Relaxed point defects in Zr7Ni8Sb4Sn4 (I-4m2)

Each is one defect in a periodic cell, named by the atoms that it adds and removes. Nearby atoms may have rearranged, and its site needn't be the most stable one. Unless it was free, the lattice is the bulk crystal's, which may come from another functional.

Sn in place of one Sb atom (Ni64Sb31Sn33Zr56, charge -1), relaxed in r2SCAN+rVV10:
184
Lattice="-17.1298 0 0 0 -17.1298 0 -8.5649 -8.5649 12.1379" pbc="T T T"
Zr -12.86 -17.112 0.011
Zr -4.279 -17.125 0.008
Sn -15.084 -15.086 0
Sb -6.505 -15.071 0.001
Zr -12.864 -12.865 0
Zr -4.278 -12.85 0
Sb -15.069 -10.626 0.005
Sb -10.637 -10.636 0
Sb -6.506 -10.626 0.001
Sb -2.055 -10.634 0
Zr -12.85 -8.568 0.009
Zr -4.28 -8.567 0.009
Sb -15.069 -6.507 0.001
Sb -10.629 -6.506 0
Sb -6.506 -6.507 0.001
Sb -2.061 -6.505 0
Zr -12.85 -4.279 0
Zr -4.282 -4.282 0
Sb -15.071 -2.056 0.005
Sb -10.634 -2.055 0
Sb -6.506 -2.059 0
Sb -2.061 -2.06 0
Ni -10.77 -17.127 1.546
Ni -6.354 -17.13 1.545
Ni -2.211 -17.132 1.544
Ni -2.151 -12.85 1.477
Ni -14.98 -12.824 1.493
Ni -10.715 -12.849 1.478
Ni -6.416 -12.847 1.477
Ni -14.92 -8.561 1.547
Ni -10.774 -8.567 1.542
Ni -6.354 -8.566 1.546
Ni -2.209 -8.567 1.543
Ni -14.981 -4.287 1.478
Ni -10.715 -4.282 1.474
Ni -6.417 -4.282 1.476
Ni -2.151 -4.282 1.475
Ni -14.916 -17.154 1.564
Sn -17.125 -17.132 2.927
Sn -8.564 -17.129 2.931
Sn -17.131 -8.564 2.93
Sn -8.566 -8.567 2.931
Zr -10.715 -19.261 3.034
Zr -6.417 -19.264 3.036
Zr -2.146 -19.261 3.036
Sn -12.847 -17.135 3.037
Sn -4.282 -17.132 3.036
Zr -14.979 -14.993 3.011
Zr -10.719 -14.995 3.03
Zr -6.417 -14.994 3.034
Zr -2.145 -14.996 3.03
Sn -17.127 -12.847 3.033
Sn -8.566 -12.85 3.035
Zr -14.982 -10.693 3.04
Zr -10.717 -10.702 3.034
Zr -6.417 -10.702 3.036
Zr -2.148 -10.703 3.035
Sn -12.846 -8.566 3.036
Sn -4.282 -8.568 3.038
Zr -14.982 -6.429 3.035
Zr -10.713 -6.432 3.033
Zr -6.418 -6.429 3.038
Zr -2.15 -6.431 3.034
Sn -17.133 -4.286 3.036
Sn -8.567 -4.284 3.036
Zr -14.981 -2.145 3.042
Sn -4.283 -12.851 3.137
Sn -12.85 -12.846 3.137
Sn -12.845 -4.287 3.137
Sn -4.283 -4.284 3.138
Ni -12.846 -19.211 4.531
Ni -4.282 -19.206 4.526
Ni -12.844 -15.056 4.525
Ni -4.282 -15.058 4.524
Ni -12.846 -10.638 4.529
Ni -4.284 -10.642 4.527
Ni -12.847 -6.492 4.525
Ni -4.285 -6.492 4.527
Ni -17.131 -19.266 4.595
Ni -8.563 -19.262 4.591
Ni -17.133 -14.999 4.591
Ni -8.564 -14.997 4.593
Ni -17.131 -10.695 4.595
Ni -8.564 -10.698 4.592
Ni -17.131 -6.434 4.593
Ni -8.564 -6.434 4.593
Zr -17.128 -21.413 6.078
Zr -8.563 -21.411 6.081
Sb -19.353 -19.354 6.071
Sb -14.909 -19.352 6.072
Sb -10.785 -19.352 6.069
Sb -6.343 -19.352 6.07
Zr -17.13 -17.129 6.065
Zr -12.847 -17.13 6.055
Zr -8.564 -17.129 6.069
Zr -4.282 -17.131 6.058
Sb -19.354 -14.908 6.068
Sb -14.91 -14.909 6.058
Sb -10.787 -14.905 6.068
Sb -6.343 -14.907 6.069
Zr -17.13 -12.847 6.074
Zr -8.564 -12.847 6.078
Sb -19.353 -10.79 6.07
Sb -14.909 -10.788 6.07
Sb -10.787 -10.789 6.069
Sb -6.345 -10.789 6.07
Zr -17.129 -8.564 6.069
Zr -12.848 -8.565 6.058
Zr -8.564 -8.565 6.073
Zr -4.284 -8.567 6.062
Sb -19.353 -6.342 6.068
Sb -14.908 -6.343 6.069
Sb -10.787 -6.341 6.066
Sb -6.345 -6.344 6.08
Ni -19.264 -17.129 7.545
Ni -14.998 -17.129 7.544
Ni -10.698 -17.127 7.545
Ni -6.432 -17.129 7.544
Ni -19.26 -8.566 7.542
Ni -14.999 -8.565 7.544
Ni -10.702 -8.566 7.541
Ni -6.434 -8.568 7.546
Ni -19.198 -21.411 7.611
Ni -15.056 -21.412 7.613
Ni -10.642 -21.41 7.61
Ni -6.49 -21.409 7.613
Ni -19.203 -12.848 7.614
Ni -15.057 -12.849 7.611
Ni -10.637 -12.847 7.615
Ni -6.492 -12.847 7.614
Sn -21.409 -21.415 9
Sn -12.849 -21.409 9
Sn -21.413 -12.848 8.999
Sn -12.847 -12.848 8.999
Zr -23.56 -23.543 9.128
Zr -19.257 -23.547 9.099
Zr -14.997 -23.546 9.102
Sn -17.128 -21.413 9.106
Sn -8.568 -21.415 9.104
Zr -19.268 -19.279 9.104
Zr -14.998 -19.277 9.104
Zr -10.697 -19.277 9.104
Zr -6.431 -19.283 9.107
Sn -21.414 -17.131 9.103
Sn -12.849 -17.132 9.103
Zr -19.266 -14.982 9.103
Zr -14.997 -14.982 9.1
Zr -10.698 -14.983 9.103
Zr -6.432 -14.981 9.104
Sn -17.131 -12.849 9.104
Sn -8.565 -12.849 9.106
Zr -19.269 -10.71 9.104
Zr -14.997 -10.714 9.103
Zr -10.697 -10.708 9.102
Zr -6.433 -10.708 9.107
Sn -21.412 -8.562 9.105
Sn -12.851 -8.568 9.103
Zr -10.709 -6.418 9.097
Sn -17.132 -17.133 9.205
Sn -8.564 -17.131 9.206
Sn -17.129 -8.568 9.207
Sn -8.568 -8.562 9.21
Ni -21.388 -23.545 10.644
Ni -17.126 -23.488 10.594
Ni -8.589 -23.485 10.576
Ni -17.132 -19.339 10.596
Ni -8.562 -19.335 10.593
Ni -17.131 -14.923 10.594
Ni -8.566 -14.923 10.595
Ni -17.132 -10.775 10.595
Ni -8.567 -10.777 10.594
Ni -12.852 -23.545 10.659
Ni -21.415 -19.28 10.659
Ni -12.848 -19.28 10.663
Ni -21.413 -14.98 10.66
Ni -12.848 -14.981 10.66
Ni -21.416 -10.717 10.66
Ni -12.848 -10.716 10.662
Sb -19.192 -23.634 12.134
Sb -10.623 -23.636 12.133
Zr -25.676 -21.427 12.125
Zr -17.133 -21.416 12.128
Zr -17.133 -12.846 12.127
Zr -8.561 -12.846 12.128
